Relaxed structures from a DFT study of an O vacancy near the interface of orthorhombic Hf0.5Zr0.5O2(100) on amorphous Al2O3

They can include metastable forms and reference structures, such as a clean host or a free molecule. Learned potentials proposed many of the starting structures, and made any amorphous part.

A periodic cell (Al54Hf25O180Zr25, charge +2), relaxed in r2SCAN:
284
Lattice="11.3069 0 0 0.0483 11.343 0 0 0 24.4208" pbc="T T T"
O 6.204 1.579 0.103
O 7.101 3.961 0.077
O 8.61 6.132 0.149
O 3.613 8.181 0.108
O 7.484 8.721 0.123
O 4.487 10.76 0.098
O 1.387 3.408 0.175
O 4.684 4.476 0.225
O 10.068 10.091 0.367
O 8.945 2.171 0.46
O 11.118 6.453 0.514
O 1.812 10.986 0.521
Zr 6.425 11.075 0.934
Zr 4.136 6.382 1.047
Zr 1.91 1.646 1.141
Zr 8.864 4.266 1.14
Zr 11.093 8.331 1.216
Hf 1.068 5.07 1.414
Hf 9.867 0.621 1.534
Hf 5.539 3.032 1.456
Hf 7.535 7.222 1.495
Hf 3.246 9.726 1.46
O 3.786 1.809 1.813
O 8.17 10.944 1.967
O 10.648 4.021 2.061
O 1.544 8.587 2.058
O 5.923 6.169 2.227
O 9.438 7.923 2.411
O 0.407 1.133 2.494
O 2.792 5.633 2.527
O 5.085 10.206 2.479
O 7.31 3.406 2.569
O 6.066 1.207 2.703
O 3.863 7.993 2.728
O 1.63 3.388 2.783
O 8.368 5.673 2.784
O 10.585 10.264 2.833
O 0.37 6.392 3.101
O 7.094 8.535 3.116
O 2.643 10.933 3.126
O 9.388 1.754 3.207
O 4.876 3.93 3.22
Zr 4.351 0.638 3.713
Zr 8.807 9.664 3.689
Zr 11.141 2.891 3.77
Zr 2.113 7.422 3.775
Zr 6.588 5.126 3.85
Hf 7.551 1.844 4.061
Hf 3.069 4.082 4.103
Hf 9.874 6.376 4.056
Hf 5.321 8.655 4.08
Hf 0.801 10.897 4.078
O 3.172 2.014 4.635
O 0.939 8.858 4.637
O 7.704 11.11 4.622
O 9.996 4.342 4.652
O 5.434 6.612 4.696
O 0.151 1.275 5.131
O 2.411 5.821 5.13
O 9.211 8.098 5.091
O 4.685 10.39 5.139
O 6.934 3.533 5.193
O 5.797 1.305 5.372
O 1.302 3.549 5.402
O 8.087 5.839 5.375
O 3.544 8.13 5.376
O 10.353 10.375 5.4
O 8.844 2.025 5.817
O 4.336 4.283 5.848
O 11.123 6.565 5.81
O 6.608 8.845 5.823
O 2.077 11.07 5.85
Zr 1.956 1.784 6.392
Zr 8.749 4.088 6.39
Zr 4.23 6.363 6.392
Zr 11.012 8.632 6.363
Zr 6.514 10.902 6.373
Hf 9.991 0.621 6.689
Hf 5.499 2.877 6.733
Hf 0.961 5.143 6.701
Hf 7.764 7.42 6.701
Hf 3.264 9.694 6.733
O 3.791 1.704 7.318
O 10.585 3.981 7.29
O 6.087 6.258 7.252
O 1.539 8.57 7.293
O 8.337 10.805 7.282
O 0.46 1.103 7.745
O 2.728 5.649 7.716
O 7.269 3.408 7.768
O 9.532 7.948 7.767
O 5.059 10.196 7.835
O 6.159 1.15 8.038
O 1.618 3.374 8.044
O 8.462 5.672 7.989
O 3.909 7.943 7.988
O 10.683 10.188 7.989
O 9.411 1.765 8.464
O 4.909 3.99 8.493
O 0.37 6.269 8.464
O 7.176 8.507 8.489
O 2.7 10.797 8.536
Zr 4.401 0.591 9.042
Zr 11.096 2.878 9.027
Zr 6.64 5.163 9.003
Zr 2.105 7.38 8.98
Zr 8.902 9.694 9.011
Hf 3.091 4.029 9.318
Hf 0.811 10.84 9.276
Hf 7.617 1.886 9.383
Hf 9.876 6.386 9.356
Hf 5.373 8.596 9.368
O 5.393 6.563 9.831
O 0.941 8.818 9.943
O 7.767 11.173 9.901
O 3.244 1.997 9.96
O 10.038 4.357 9.99
O 2.452 5.728 10.248
O 0.175 1.21 10.318
O 7.028 3.596 10.352
O 9.269 8.12 10.438
O 8.072 5.876 10.559
O 3.505 8.067 10.601
O 4.728 10.343 10.612
O 10.317 10.437 10.6
O 5.806 1.348 10.737
O 1.308 3.509 10.711
O 6.68 8.871 11.091
O 8.896 2.001 11.159
O 4.374 4.235 11.229
O 11.123 6.62 11.206
O 2.032 10.948 11.191
Zr 1.874 1.625 11.497
Zr 4.154 6.303 11.591
Zr 11.023 8.763 11.642
Zr 6.686 10.86 11.589
Zr 8.637 4.128 11.658
Hf 0.857 5.093 11.902
Hf 7.864 7.378 11.968
Hf 3.229 9.548 11.961
Hf 10.079 0.641 12.159
Hf 5.268 2.743 12.178
O 5.958 6.648 12.395
O 10.487 4.136 12.643
O 2.424 6.024 12.725
O 8.519 10.702 12.697
O 3.412 1.957 12.77
O 1.524 8.551 12.79
O 0.445 1.668 12.95
O 7.077 3.201 12.962
O 8.304 5.669 13.134
O 9.602 8.078 13.148
O 11.185 10.366 13.093
O 5.86 0.374 13.244
O 3.99 7.906 13.285
O 7.233 8.404 13.732
O 9.483 1.961 13.894
O 1.396 3.945 13.872
O 3.071 10.375 13.87
Al 11.004 3.007 13.951
Al 5.658 7.584 13.973
O 4.42 3.757 14.147
Al 2.157 7.19 14.062
Al 8.651 9.513 14.074
Al 2.874 2.901 14.18
Al 1.28 9.95 14.181
Al 7.957 2.654 14.366
O 0.35 6.439 14.503
Al 10.167 7.357 14.75
Al 7.72 5.633 14.796
Al 6.341 0.217 14.909
O 5.955 6.001 14.864
Al 4.467 5.098 15.247
O 2.812 5.859 15.302
O 1.779 8.479 15.281
Al 4.056 9.861 15.276
O 7.768 10.497 15.292
O 6.969 1.734 15.431
O 8.144 4.05 15.43
Al 0.999 4.994 15.409
O 10.074 9.058 15.37
O 2.237 2.164 15.539
O 5.224 8.495 15.484
O 10.842 3.885 15.593
O 0.836 10.984 15.618
O 8.888 6.612 15.719
O 5 11.258 15.886
Al 1.615 0.965 16.546
Al 11.019 9.999 16.561
Al 9.415 3.915 16.702
O 3.155 9.96 16.755
O 4.41 4.838 16.99
Al 6.093 8.13 17.049
Al 2.178 8.594 17.039
Al 8.2 10.268 16.99
Al 7.325 1.954 17.142
O 1.204 5.257 17.222
O 9.075 2.262 17.295
O 7.838 8.593 17.336
O 6.619 6.433 17.439
O 9.798 10.876 17.42
Al 2.943 5.647 17.571
Al 4.308 11.064 17.596
O 7.254 0.27 17.727
Al 8.54 6.86 17.7
O 0.411 1.351 17.784
O 6.442 3.202 17.816
O 3.145 7.368 17.79
O 0.669 9.153 17.791
O 2.8 0.779 17.863
Al 5.931 4.823 17.924
O 5.348 9.432 17.948
O 8.999 5.056 17.978
Al 10.053 1.126 18.321
O 10.315 7.146 18.258
Al 0.219 5.869 18.591
O 5.055 0.322 19.062
Al 1.62 1.126 19.192
Al 11.318 8.343 19.305
O 3.115 5.363 19.363
Al 6.888 0.134 19.456
O 1.226 7.034 19.454
Al 5.022 9.223 19.643
O 5.851 4.913 19.681
O 7.98 6.799 19.709
O 10.209 2.18 19.797
O 1.678 2.88 19.751
O 10.863 4.777 19.792
Al 3.067 7.26 19.812
O 8.849 0.228 19.884
O 5.005 7.482 19.881
O 3.233 9.217 19.857
Al 9.049 5.149 19.969
O 0.518 11.194 19.97
O 9.8 8.918 20.131
O 8.108 3.73 20.323
Al 3.062 3.887 20.284
Al 6.306 6.438 20.346
O 6.843 1.637 20.371
O 4.454 2.838 20.372
Al 0.096 3.249 20.437
O 6.455 10.036 20.356
O 2.734 0.562 20.52
Al 4.41 1.091 20.491
Al 6.276 3.374 20.528
Al 8.617 2.022 20.633
Al 10.253 10.598 20.657
Al 2.044 10.252 20.753
O 0.803 8.95 20.962
Al 8.894 7.707 21.151
O 9.308 6.005 21.575
O 3.022 7.188 21.804
O 4.991 0.297 21.981
O 2.524 4.308 21.962
O 7.729 8.706 22.05
O 0.231 2.78 22.136
O 6.406 6.245 22.083
Al 6.318 10.31 22.109
O 6.25 3.5 22.321
O 8.757 2.061 22.394
O 0.459 6.359 22.436
Al 0.267 8.117 22.407
O 2.765 10.111 22.424
O 10.277 10.59 22.403
O 5.283 8.902 22.534
Al 2.119 5.913 22.652
Al 3.58 8.569 22.806
Al 1.803 2.992 22.935
O 9.863 8.004 22.901
Al 3.633 0.14 23.13
Al 6.568 7.782 23.109
Al 10.052 6.01 23.295
O 2.739 1.609 23.403
Al 7.334 2.471 23.438
Al 10.195 2.475 23.412
Al 6.05 4.969 23.416
Al 8.838 9.595 23.405
O 7.44 10.892 23.371
O 10.026 4.23 23.774
O 0.811 8.947 23.824
Al 0.244 10.69 23.812
O 11.145 1.107 24.236
O 5.914 6.685 24.336
O 2.405 5.845 24.38

A periodic cell (Al54Hf25O180Zr25, charge +2), relaxed in r2SCAN:
284
Lattice="11.3069 0 0 0.0483 11.343 0 0 0 24.4208" pbc="T T T"
O 6.202 1.574 0.115
O 7.095 3.959 0.09
O 3.613 8.18 0.108
O 7.481 8.713 0.116
O 4.479 10.76 0.095
O 1.38 3.406 0.175
O 4.678 4.472 0.233
O 8.608 6.128 0.15
O 10.061 10.09 0.368
O 8.93 2.17 0.456
O 11.115 6.449 0.518
O 1.801 10.986 0.523
Zr 6.417 11.069 0.933
Zr 4.133 6.381 1.048
Zr 1.905 1.645 1.142
Zr 8.86 4.268 1.143
Zr 11.086 8.329 1.212
Hf 1.067 5.067 1.416
Hf 9.858 0.623 1.536
Hf 5.535 3.031 1.465
Hf 7.532 7.223 1.492
Hf 3.238 9.727 1.456
O 3.781 1.811 1.815
O 8.161 10.945 1.967
O 10.643 4.02 2.063
O 1.535 8.588 2.057
O 5.918 6.178 2.23
O 9.433 7.925 2.411
O 0.398 1.139 2.495
O 2.788 5.637 2.53
O 5.077 10.208 2.474
O 7.304 3.41 2.583
O 6.057 1.212 2.723
O 3.854 7.996 2.729
O 1.625 3.392 2.788
O 8.363 5.676 2.785
O 10.573 10.272 2.837
O 0.365 6.391 3.105
O 7.088 8.541 3.11
O 2.634 10.94 3.121
O 9.377 1.757 3.211
O 4.871 3.938 3.225
Zr 4.339 0.642 3.717
Zr 8.796 9.669 3.688
Zr 11.132 2.897 3.774
Zr 2.103 7.427 3.775
Zr 6.584 5.13 3.853
Hf 7.544 1.852 4.076
Hf 3.063 4.09 4.107
Hf 9.867 6.381 4.058
Hf 5.315 8.66 4.073
Hf 0.791 10.908 4.078
O 3.169 2.024 4.637
O 0.932 8.869 4.635
O 7.701 11.117 4.626
O 9.988 4.349 4.659
O 5.429 6.617 4.7
O 0.142 1.286 5.134
O 2.406 5.829 5.135
O 9.205 8.107 5.09
O 4.679 10.395 5.128
O 6.923 3.544 5.212
O 5.802 1.308 5.408
O 1.296 3.559 5.407
O 8.081 5.847 5.379
O 3.539 8.136 5.375
O 10.347 10.386 5.409
O 8.838 2.039 5.829
O 11.117 6.577 5.809
O 6.606 8.855 5.815
O 2.073 11.087 5.842
O 4.331 4.289 5.855
Zr 1.95 1.797 6.394
Zr 8.737 4.099 6.402
Zr 4.227 6.37 6.392
Zr 11.004 8.645 6.365
Zr 6.513 10.9 6.379
Hf 9.983 0.633 6.697
Hf 0.951 5.156 6.703
Hf 7.764 7.433 6.7
Hf 3.259 9.708 6.715
Hf 5.492 2.888 6.76
O 3.781 1.715 7.318
O 10.576 3.994 7.298
O 6.083 6.278 7.26
O 1.532 8.596 7.284
O 8.325 10.834 7.294
O 0.45 1.12 7.749
O 2.719 5.668 7.723
O 7.269 3.419 7.805
O 9.527 7.963 7.767
O 5.044 10.216 7.812
O 8.45 5.692 7.993
O 3.9 7.964 7.984
O 10.671 10.211 8.002
O 6.129 1.179 8.123
O 1.608 3.39 8.052
O 9.399 1.773 8.486
O 4.895 4.033 8.486
O 0.363 6.295 8.457
O 7.175 8.543 8.473
O 2.69 10.823 8.524
Zr 11.091 2.886 9.034
Zr 6.626 5.181 9.009
Zr 2.095 7.422 8.979
Zr 8.894 9.715 9.027
Zr 4.368 0.595 9.056
Hf 3.071 4.097 9.311
Hf 5.369 8.626 9.346
Hf 0.807 10.859 9.282
Hf 7.62 1.875 9.44
Hf 9.875 6.404 9.35
O 5.388 6.605 9.824
O 0.922 8.842 9.923
O 7.774 11.176 9.933
O 3.304 2.059 9.973
O 10.03 4.368 9.984
O 0.207 1.23 10.329
O 2.418 5.793 10.254
O 6.939 3.594 10.412
O 9.274 8.13 10.438
O 8.069 5.867 10.558
O 3.497 8.146 10.614
O 4.758 10.359 10.567
O 10.323 10.456 10.627
O 1.329 3.538 10.72
O 5.844 1.317 10.956
O 6.701 8.863 11.076
O 8.927 2.034 11.164
O 4.335 4.362 11.167
O 11.123 6.628 11.204
O 2.089 10.977 11.187
Zr 1.919 1.651 11.502
Zr 4.144 6.406 11.586
Zr 11.055 8.772 11.647
Zr 8.667 4.136 11.66
Zr 6.672 10.798 11.656
Hf 0.88 5.126 11.915
Hf 7.887 7.372 11.974
Hf 3.323 9.635 12.027
Hf 5.297 2.939 12.092
Hf 10.107 0.653 12.176
O 5.961 6.678 12.397
O 10.517 4.142 12.64
O 3.503 1.988 12.738
O 2.448 6.055 12.736
O 1.559 8.59 12.776
O 8.497 10.764 12.763
O 0.488 1.67 12.952
O 7.101 3.198 12.962
O 8.32 5.658 13.13
O 9.652 8.08 13.141
O 11.168 10.376 13.11
O 4.012 7.966 13.311
O 5.685 10.837 13.439
O 7.322 8.343 13.753
O 9.526 1.968 13.883
Al 11.042 3.014 13.947
O 1.441 3.932 13.884
O 2.996 10.441 13.905
Al 5.697 7.627 13.982
O 4.445 3.821 14.096
Al 2.155 7.22 14.063
Al 8.71 9.496 14.092
Al 2.935 2.894 14.174
Al 1.262 9.958 14.203
Al 7.989 2.635 14.345
O 0.361 6.405 14.456
Al 10.195 7.337 14.749
Al 7.731 5.631 14.795
Al 6.383 0.035 14.941
O 5.972 6.029 14.862
Al 4.476 5.138 15.23
Al 4.161 9.969 15.188
O 6.995 1.62 15.309
O 2.822 5.894 15.3
O 1.693 8.468 15.284
O 8.143 4.028 15.414
Al 1.023 4.995 15.403
O 10.113 9.026 15.387
O 7.851 10.426 15.354
O 2.326 2.12 15.528
O 5.294 8.551 15.482
O 10.86 3.882 15.587
O 0.816 10.994 15.637
O 8.919 6.584 15.719
O 5.05 11.319 15.972
Al 1.633 0.958 16.54
Al 11.052 9.966 16.584
Al 9.418 3.897 16.686
O 3.206 9.941 16.66
O 4.415 4.84 16.969
Al 2.217 8.599 17.004
Al 7.318 1.899 17.053
Al 6.11 8.123 17.054
Al 8.249 10.227 17.052
O 9.073 2.227 17.237
O 1.221 5.25 17.216
O 6.633 6.414 17.429
O 7.857 8.563 17.384
O 9.842 10.841 17.47
Al 2.957 5.648 17.57
Al 4.306 11.024 17.606
O 7.281 0.247 17.725
O 6.452 3.178 17.689
Al 8.555 6.835 17.705
O 0.426 1.385 17.772
O 3.153 7.369 17.792
O 0.721 9.143 17.809
O 2.778 0.706 17.878
Al 5.948 4.792 17.888
O 9.012 5.03 17.975
O 5.35 9.408 17.968
Al 10.07 1.133 18.29
O 10.333 7.133 18.253
Al 0.232 5.854 18.59
O 5.058 0.324 19.055
Al 1.616 1.111 19.194
Al 0.034 8.329 19.307
O 3.13 5.351 19.359
Al 6.881 0.134 19.451
O 1.236 7.009 19.468
O 5.875 4.874 19.647
O 7.99 6.772 19.706
Al 5.035 9.195 19.662
O 10.198 2.171 19.775
O 1.679 2.866 19.753
O 10.869 4.764 19.791
Al 3.072 7.249 19.812
O 8.831 0.214 19.909
O 5.012 7.453 19.886
O 3.247 9.206 19.869
Al 9.057 5.132 19.973
O 0.515 11.19 19.969
O 9.813 8.9 20.13
O 8.11 3.717 20.332
Al 3.06 3.878 20.285
Al 6.313 6.402 20.33
O 6.834 1.637 20.366
O 4.454 2.833 20.383
Al 0.093 3.231 20.428
O 6.455 10.036 20.359
O 2.734 0.556 20.527
Al 4.411 1.085 20.487
Al 8.612 2.003 20.63
Al 6.277 3.364 20.552
Al 10.246 10.589 20.651
Al 2.05 10.244 20.753
O 0.816 8.94 20.963
Al 8.9 7.693 21.145
O 9.314 5.995 21.577
O 3.028 7.179 21.808
O 4.99 0.296 21.982
O 2.518 4.302 21.962
O 7.732 8.69 22.043
O 0.223 2.769 22.13
O 6.402 6.223 22.073
Al 6.315 10.311 22.109
O 6.251 3.488 22.338
O 8.755 2.051 22.393
O 0.459 6.357 22.441
Al 0.266 8.116 22.408
O 2.764 10.105 22.427
O 10.278 10.578 22.399
O 5.284 8.895 22.528
Al 2.118 5.908 22.653
Al 3.582 8.564 22.805
Al 1.794 2.987 22.933
O 9.863 7.996 22.907
Al 3.628 0.139 23.124
Al 6.567 7.768 23.095
Al 10.053 6.006 23.295
O 2.731 1.606 23.406
Al 10.19 2.472 23.408
Al 6.046 4.961 23.422
Al 8.835 9.586 23.401
O 7.437 10.885 23.372
Al 7.343 2.462 23.456
O 10.023 4.225 23.776
O 0.808 8.946 23.826
Al 0.236 10.688 23.812
O 11.134 1.106 24.237
O 5.911 6.677 24.328
O 2.402 5.841 24.382

A periodic cell (Al54Hf25O180Zr25), relaxed in r2SCAN:
284
Lattice="11.3069 0 0 0.0483 11.343 0 0 0 24.4208" pbc="T T T"
O 6.201 1.594 0.089
O 7.11 3.968 0.053
O 3.616 8.185 0.105
O 7.51 8.707 0.114
O 4.487 10.772 0.09
O 1.393 3.413 0.165
O 4.691 4.483 0.216
O 8.621 6.128 0.153
O 10.077 10.089 0.372
O 8.961 2.176 0.471
O 11.128 6.456 0.51
O 1.815 10.991 0.512
Zr 6.423 11.097 0.942
Zr 1.913 1.652 1.138
Zr 8.866 4.262 1.147
Zr 4.141 6.39 1.05
Zr 11.098 8.329 1.225
Hf 1.076 5.073 1.416
Hf 9.871 0.624 1.54
Hf 5.542 3.044 1.455
Hf 7.545 7.22 1.5
Hf 3.252 9.734 1.459
O 3.79 1.822 1.794
O 8.171 10.95 1.956
O 10.655 4.031 2.058
O 1.549 8.596 2.058
O 5.931 6.165 2.222
O 9.444 7.924 2.41
O 0.413 1.138 2.489
O 2.799 5.639 2.523
O 5.091 10.213 2.464
O 7.313 3.412 2.559
O 6.067 1.216 2.696
O 3.868 8 2.724
O 1.634 3.397 2.78
O 8.373 5.676 2.788
O 10.578 10.274 2.846
O 0.377 6.4 3.096
O 7.097 8.542 3.101
O 2.645 10.943 3.112
O 9.392 1.765 3.205
O 4.877 3.936 3.214
Zr 4.354 0.644 3.721
Zr 8.809 9.662 3.706
Zr 11.15 2.894 3.78
Zr 2.118 7.43 3.787
Zr 6.593 5.131 3.864
Hf 7.558 1.847 4.071
Hf 3.074 4.087 4.113
Hf 9.884 6.373 4.073
Hf 5.33 8.658 4.085
Hf 0.806 10.9 4.091
O 3.172 2.022 4.616
O 0.944 8.861 4.637
O 7.715 11.119 4.611
O 10.002 4.34 4.651
O 5.44 6.616 4.691
O 0.147 1.28 5.126
O 2.413 5.826 5.13
O 9.218 8.099 5.087
O 4.689 10.393 5.115
O 6.939 3.534 5.188
O 5.803 1.307 5.364
O 1.311 3.554 5.406
O 8.097 5.835 5.378
O 3.556 8.13 5.374
O 10.367 10.373 5.421
O 8.844 2.023 5.822
O 4.347 4.291 5.839
O 11.129 6.564 5.811
O 6.626 8.85 5.798
O 2.087 11.08 5.827
Zr 1.953 1.788 6.408
Zr 8.75 4.087 6.415
Zr 4.232 6.368 6.41
Zr 11.012 8.635 6.401
Zr 6.514 10.906 6.388
Hf 9.985 0.616 6.719
Hf 5.501 2.877 6.745
Hf 0.969 5.146 6.728
Hf 7.77 7.424 6.712
Hf 3.263 9.7 6.738
O 6.089 6.252 7.247
O 3.791 1.715 7.284
O 10.587 3.981 7.296
O 1.544 8.573 7.289
O 8.33 10.81 7.286
O 0.458 1.112 7.738
O 2.74 5.657 7.72
O 7.27 3.409 7.771
O 9.534 7.947 7.762
O 5.055 10.202 7.787
O 6.155 1.155 8.027
O 8.46 5.673 7.992
O 3.91 7.955 7.997
O 10.664 10.202 8.025
O 1.615 3.391 8.054
O 7.174 8.507 8.448
O 9.401 1.758 8.483
O 4.903 3.977 8.491
O 0.382 6.285 8.46
O 2.685 10.809 8.488
Zr 4.398 0.586 9.044
Zr 6.635 5.156 9.021
Zr 2.131 7.39 9.014
Zr 11.108 2.866 9.056
Zr 8.857 9.713 9.078
Hf 0.831 10.826 9.302
Hf 7.609 1.845 9.424
Hf 3.1 4.014 9.363
Hf 9.89 6.391 9.358
Hf 5.396 8.589 9.397
O 5.379 6.539 9.826
O 3.19 1.976 9.923
O 0.938 8.813 9.921
O 7.688 11.15 9.925
O 10.053 4.361 9.991
O 0.187 1.196 10.313
O 2.443 5.735 10.255
O 7.014 3.582 10.369
O 9.305 8.112 10.421
O 4.734 10.341 10.474
O 8.067 5.885 10.556
O 10.307 10.437 10.634
O 5.728 1.358 10.716
O 1.305 3.494 10.727
O 3.539 8.07 10.658
O 6.765 8.865 11.014
O 8.889 2.01 11.168
O 4.358 4.228 11.228
O 11.128 6.604 11.199
O 2.118 10.937 11.18
Zr 1.881 1.572 11.529
Zr 4.124 6.285 11.628
Zr 8.633 4.16 11.667
Zr 11.072 8.755 11.66
Zr 6.507 10.869 11.716
Hf 0.83 5.066 11.914
Hf 7.876 7.42 11.961
Hf 3.433 9.581 12.073
Hf 10.02 0.612 12.179
Hf 5.334 2.737 12.216
O 5.931 6.756 12.371
O 10.47 4.119 12.66
O 8.453 10.694 12.711
O 3.424 1.971 12.766
O 2.392 5.953 12.753
O 1.503 8.528 12.822
O 0.403 1.641 12.948
O 7.1 3.373 12.988
O 8.336 5.711 13.126
O 9.649 8.095 13.137
O 11.138 10.363 13.113
O 6.079 0.882 13.228
O 3.874 7.781 13.415
O 7.325 8.322 13.793
O 9.439 1.965 13.916
O 1.38 3.893 13.906
Al 5.64 7.696 13.942
O 2.925 10.432 13.902
Al 10.979 2.978 13.955
O 4.419 3.784 14.149
Al 2.135 7.19 14.055
Al 8.661 9.519 14.079
Al 2.89 2.895 14.189
Al 1.23 9.916 14.185
Al 7.924 2.699 14.374
O 0.319 6.383 14.479
Al 10.173 7.356 14.737
Al 7.707 5.69 14.769
O 5.947 6.049 14.831
Al 6.37 0.304 14.86
Al 4.175 9.937 15.097
Al 4.477 5.142 15.223
O 1.629 8.435 15.308
O 7.773 10.545 15.277
O 8.119 4.104 15.442
Al 0.976 4.971 15.407
O 2.782 5.834 15.36
O 10.042 9.053 15.396
O 6.986 1.793 15.498
O 5.264 8.515 15.501
O 2.311 2.122 15.558
O 10.823 3.862 15.602
O 0.792 10.978 15.631
O 8.906 6.613 15.734
O 5.039 11.331 15.85
Al 1.632 0.921 16.525
O 3.221 9.947 16.6
Al 11.018 9.972 16.578
Al 9.396 3.947 16.69
O 4.44 4.867 16.973
Al 6.113 8.145 17.028
Al 2.204 8.634 16.984
Al 8.207 10.293 16.969
Al 7.324 1.978 17.191
O 1.177 5.243 17.227
O 9.075 2.298 17.314
O 7.852 8.619 17.339
O 6.641 6.449 17.442
O 9.809 10.885 17.438
Al 2.931 5.666 17.491
Al 4.326 11.03 17.534
O 7.28 0.284 17.749
Al 8.558 6.878 17.673
O 0.437 1.374 17.77
O 3.114 7.386 17.784
O 0.71 9.181 17.817
O 2.785 0.684 17.866
O 6.445 3.211 17.913
Al 5.938 4.848 17.925
O 5.351 9.434 17.939
O 9.001 5.074 17.991
Al 10.082 1.156 18.278
O 10.328 7.162 18.254
Al 0.218 5.868 18.594
O 5.053 0.307 19.036
Al 1.628 1.111 19.181
O 3.111 5.362 19.314
Al 11.34 8.349 19.305
Al 6.89 0.121 19.463
O 1.218 7.021 19.48
Al 5.009 9.237 19.627
O 1.676 2.869 19.744
O 5.848 4.943 19.687
O 7.984 6.812 19.72
O 10.206 2.151 19.794
O 10.858 4.765 19.79
Al 3.063 7.255 19.771
O 3.225 9.221 19.845
O 8.816 0.208 19.946
O 4.999 7.495 19.874
Al 9.045 5.15 19.963
O 0.52 11.199 19.978
O 9.818 8.916 20.137
O 4.449 2.841 20.338
O 8.114 3.72 20.316
Al 3.058 3.895 20.25
Al 6.308 6.464 20.345
O 6.825 1.633 20.373
Al 0.091 3.233 20.425
O 6.44 10.03 20.36
O 2.741 0.565 20.521
Al 4.42 1.091 20.465
Al 6.274 3.38 20.482
Al 8.608 2.003 20.634
Al 2.049 10.255 20.748
Al 10.25 10.601 20.66
O 0.816 8.954 20.971
Al 8.904 7.707 21.148
O 9.314 6.002 21.575
O 3.034 7.186 21.8
O 2.523 4.309 21.941
O 4.994 0.304 21.971
O 7.74 8.713 22.045
O 0.225 2.776 22.129
O 6.414 6.261 22.081
Al 6.319 10.314 22.11
O 6.237 3.517 22.291
O 8.747 2.067 22.398
O 0.466 6.359 22.437
Al 0.274 8.117 22.408
O 2.776 10.109 22.418
O 10.283 10.588 22.408
O 5.292 8.905 22.547
Al 2.128 5.914 22.645
Al 3.589 8.566 22.802
Al 1.801 2.994 22.921
O 9.87 8.001 22.9
Al 3.636 0.146 23.117
Al 6.583 7.789 23.113
Al 10.058 6.008 23.296
O 2.738 1.613 23.39
Al 7.307 2.49 23.407
Al 10.19 2.476 23.416
Al 6.05 4.98 23.404
Al 8.844 9.595 23.407
O 7.439 10.889 23.376
O 10.033 4.23 23.772
O 0.817 8.947 23.826
Al 0.248 10.689 23.816
O 11.146 1.107 24.232
O 5.918 6.692 24.334
O 2.414 5.845 24.373
